Relaxed structures: Cmc21 Ag2GeS3(100) on F-43m ErAuSn(110)

2 cells of Ag2GeS3(100) on 3 of ErAuSn(110), with [001] along [001]; the film is strained by +2.9% and +0.4% in the plane and −2.1% along its normal. The learned potential PET-MAD placed the film on the substrate, for up to three pairs of terminations. DFT then relaxed up to 6 Å on each side of the interface, with the rest of the substrate held and the rest of the film rigid, and the same atoms of each slab alone.

The interface (32 Ag, 30 Au, 30 Er, 16 Ge, 48 S and 30 Sn atoms), relaxed in r2SCAN+rVV10:
186
Lattice="0 6.6178 0 -14.0384 0 0 0 0 57.6" pbc="T T F"
Sn -11.7 6.569 6.592
Sn -7.02 6.569 6.592
Sn -2.341 6.569 6.592
Au -9.36 1.525 6.776
Au -4.681 1.525 6.776
Au -0.001 1.525 6.776
Er -11.702 3.335 6.8
Er -7.022 3.335 6.8
Er -2.343 3.335 6.8
Er -9.359 0.027 9.127
Er -4.679 0.027 9.127
Er 0 0.027 9.127
Sn -9.359 3.334 9.136
Sn -4.68 3.334 9.136
Sn 0 3.334 9.136
Au -11.698 4.988 9.16
Au -7.019 4.988 9.16
Au -2.339 4.988 9.16
Sn -11.699 0 11.527
Sn -7.019 0 11.527
Sn -2.34 0 11.527
Au -9.359 1.654 11.527
Au -4.679 1.654 11.527
Au 0 1.654 11.527
Er -11.699 3.309 11.527
Er -7.019 3.309 11.527
Er -2.34 3.309 11.527
Er -9.359 0 13.867
Er -4.679 0 13.867
Er 0 0 13.867
Sn -9.359 3.309 13.867
Sn -4.679 3.309 13.867
Sn 0 3.309 13.867
Au -11.699 4.963 13.867
Au -7.019 4.963 13.867
Au -2.34 4.963 13.867
Sn -11.699 0 16.206
Sn -7.019 0 16.206
Sn -2.34 0 16.206
Au -9.359 1.654 16.206
Au -4.679 1.654 16.206
Au 0 1.654 16.206
Er -11.699 3.309 16.206
Er -7.019 3.309 16.206
Er -2.34 3.309 16.206
Er -9.359 0 18.546
Er -4.679 0 18.546
Er 0 0 18.546
Sn -9.359 3.309 18.546
Sn -4.679 3.309 18.546
Sn 0 3.309 18.546
Au -11.699 4.963 18.546
Au -7.019 4.963 18.546
Au -2.34 4.963 18.546
Sn -11.699 0 20.886
Sn -7.019 0 20.886
Sn -2.34 0 20.886
Au -9.359 1.654 20.886
Au -4.679 1.654 20.886
Au 0 1.654 20.886
Er -11.699 3.309 20.886
Er -7.019 3.309 20.886
Er -2.34 3.309 20.886
Er -9.359 0 23.226
Er -4.679 0 23.226
Er 0 0 23.226
Sn -9.359 3.309 23.226
Sn -4.679 3.309 23.226
Sn 0 3.309 23.226
Au -11.699 4.963 23.226
Au -7.019 4.963 23.226
Au -2.34 4.963 23.226
Au -9.339 1.629 25.531
Er -11.707 3.209 25.481
Sn -11.702 6.604 25.492
Sn -6.984 0.031 25.566
Sn -2.354 0.085 25.624
Au -0.024 1.626 25.556
Er -7.02 3.297 25.586
Er -2.333 3.344 25.603
Au -4.675 1.652 25.717
Au -11.688 4.869 27.633
Sn -9.326 3.427 27.806
Sn -0.013 3.426 27.768
Sn -4.688 3.604 27.847
Au -7.057 4.985 27.789
Au -2.315 5.068 27.838
Er -9.451 0.151 27.998
Er -13.865 0.165 28.119
Er -4.784 0.191 28.524
Ag -11.698 2.544 29.223
S -11.572 0.021 29.543
S -7.341 0.388 29.564
S -3.955 2.299 29.905
Ag -0.817 2.475 30.157
S -1.281 6.553 30.322
Ag -10.23 4.606 30.562
Ag -2.85 4.499 30.67
S -7.91 3.787 31.173
S -4.859 6.068 31.375
Ge -7.111 5.773 31.541
Ge -5.507 1.988 31.861
Ge -11.887 2.766 31.851
S -0.027 3.698 32.237
Ge -0.142 5.996 32.229
S -12.343 0.549 32.684
S -7.937 0.043 33.377
Ag -8.363 2.577 33.402
S -4.103 2.785 33.431
Ag -10.281 5.729 33.482
Ag -3.646 5.228 33.562
Ag -1.692 2.32 33.733
S -10.814 3.288 33.716
S -1.493 6.418 33.87
S -7.329 3.118 35.713
S -0.31 3.118 35.713
S -11.641 6.431 35.705
S -4.622 6.431 35.705
Ag -11.979 2.333 35.825
Ag -4.96 2.333 35.825
Ag -14.018 5.618 35.818
Ag -6.998 5.618 35.818
S -8.518 0.204 37.541
S -1.499 0.204 37.541
Ge -8.372 2.561 37.54
Ge -1.353 2.561 37.54
S -10.46 3.522 37.538
S -3.441 3.522 37.538
Ge -10.613 5.893 37.542
Ge -3.593 5.893 37.542
Ag -11.973 2.34 39.253
Ag -4.954 2.34 39.253
Ag -14.016 5.61 39.257
Ag -6.997 5.61 39.257
S -7.328 3.111 39.369
S -0.308 3.111 39.369
S -11.648 6.438 39.373
S -4.629 6.438 39.373
S -10.839 3.118 41.446
S -3.819 3.118 41.446
S -8.132 6.431 41.438
S -1.112 6.431 41.438
Ag -8.469 2.333 41.558
Ag -1.45 2.333 41.558
Ag -10.508 5.618 41.551
Ag -3.489 5.618 41.551
S -12.027 0.204 43.274
S -5.008 0.204 43.274
Ge -11.882 2.561 43.273
Ge -4.863 2.561 43.273
S -13.97 3.522 43.271
S -6.95 3.522 43.271
Ge -7.103 5.893 43.275
Ge -0.084 5.893 43.275
Ag -8.464 2.34 44.986
Ag -1.444 2.34 44.986
Ag -10.507 5.61 44.99
Ag -3.487 5.61 44.99
S -10.837 3.111 45.102
S -3.818 3.111 45.102
S -8.138 6.438 45.106
S -1.119 6.438 45.106
S -7.34 3.102 47.201
S -0.321 3.102 47.201
Ag -13.999 5.596 47.244
Ag -6.98 5.596 47.244
S -11.625 6.407 47.196
S -4.606 6.407 47.196
Ag -11.989 2.281 47.251
Ag -4.97 2.281 47.251
S -8.509 0.203 49.001
S -1.49 0.203 49.001
S -10.466 3.512 49.005
S -3.447 3.512 49.005
Ge -8.38 2.569 49.051
Ge -1.361 2.569 49.051
Ge -10.594 5.877 49.05
Ge -3.574 5.877 49.05
Ag -12.229 2.095 50.251
Ag -5.21 2.095 50.251
Ag -13.768 5.404 50.257
Ag -6.749 5.404 50.257
S -7.388 3.092 50.906
S -0.369 3.092 50.906
S -11.586 6.403 50.904
S -4.567 6.403 50.904

The strained slab of Cmc21 Ag2GeS3(100) alone (32 Ag, 16 Ge and 48 S atoms), relaxed in r2SCAN+rVV10:
96
Lattice="0 6.6178 0 -14.0384 0 0 0 0 34.56" pbc="T T F"
S -10.88 3.083 6.785
S -3.86 3.083 6.785
S -8.056 6.388 6.779
S -1.037 6.388 6.779
Ag -8.705 2.075 7.434
Ag -1.686 2.075 7.434
Ag -10.241 5.396 7.431
Ag -3.221 5.396 7.431
Ge -11.873 2.557 8.638
Ge -4.854 2.557 8.638
Ge -7.066 5.864 8.634
Ge -0.047 5.864 8.634
S -12.001 0.19 8.689
S -4.982 0.19 8.689
S -13.96 3.499 8.68
S -6.941 3.499 8.68
Ag -8.462 2.274 10.434
Ag -1.443 2.274 10.434
Ag -10.469 5.577 10.443
Ag -3.45 5.577 10.443
S -10.836 3.085 10.49
S -3.817 3.085 10.49
S -8.1 6.399 10.486
S -1.081 6.399 10.486
S -7.319 3.105 12.588
S -0.3 3.105 12.588
S -11.631 6.417 12.581
S -4.612 6.417 12.581
Ag -11.969 2.319 12.7
Ag -4.95 2.319 12.7
Ag -14.008 5.605 12.693
Ag -6.988 5.605 12.693
S -8.508 0.191 14.416
S -1.489 0.191 14.416
Ge -8.362 2.547 14.415
Ge -1.343 2.547 14.415
S -10.45 3.509 14.413
S -3.431 3.509 14.413
Ge -10.603 5.88 14.417
Ge -3.583 5.88 14.417
Ag -11.963 2.326 16.128
Ag -4.944 2.326 16.128
Ag -14.006 5.597 16.132
Ag -6.987 5.597 16.132
S -7.318 3.098 16.244
S -0.298 3.098 16.244
S -11.638 6.424 16.248
S -4.619 6.424 16.248
S -10.829 3.105 18.321
S -3.809 3.105 18.321
S -8.122 6.417 18.313
S -1.102 6.417 18.313
Ag -8.459 2.319 18.433
Ag -1.44 2.319 18.433
Ag -10.498 5.605 18.426
Ag -3.479 5.605 18.426
S -12.018 0.191 20.149
S -4.998 0.191 20.149
Ge -11.872 2.547 20.148
Ge -4.853 2.547 20.148
S -13.96 3.509 20.146
S -6.94 3.509 20.146
Ge -7.093 5.88 20.15
Ge -0.074 5.88 20.15
Ag -8.454 2.326 21.861
Ag -1.434 2.326 21.861
Ag -10.497 5.597 21.865
Ag -3.477 5.597 21.865
S -10.827 3.098 21.977
S -3.808 3.098 21.977
S -8.128 6.424 21.981
S -1.109 6.424 21.981
Ag -11.979 2.268 24.126
Ag -4.96 2.268 24.126
S -7.33 3.088 24.076
S -0.311 3.088 24.076
Ag -13.989 5.582 24.119
Ag -6.97 5.582 24.119
S -11.615 6.394 24.071
S -4.596 6.394 24.071
S -8.499 0.19 25.876
S -1.48 0.19 25.876
Ge -8.37 2.556 25.926
Ge -1.351 2.556 25.926
S -10.456 3.499 25.88
S -3.437 3.499 25.88
Ge -10.584 5.864 25.925
Ge -3.564 5.864 25.925
Ag -12.219 2.081 27.127
Ag -5.2 2.081 27.127
Ag -13.758 5.39 27.132
Ag -6.739 5.39 27.132
S -7.378 3.079 27.781
S -0.359 3.079 27.781
S -11.576 6.39 27.779
S -4.557 6.39 27.779
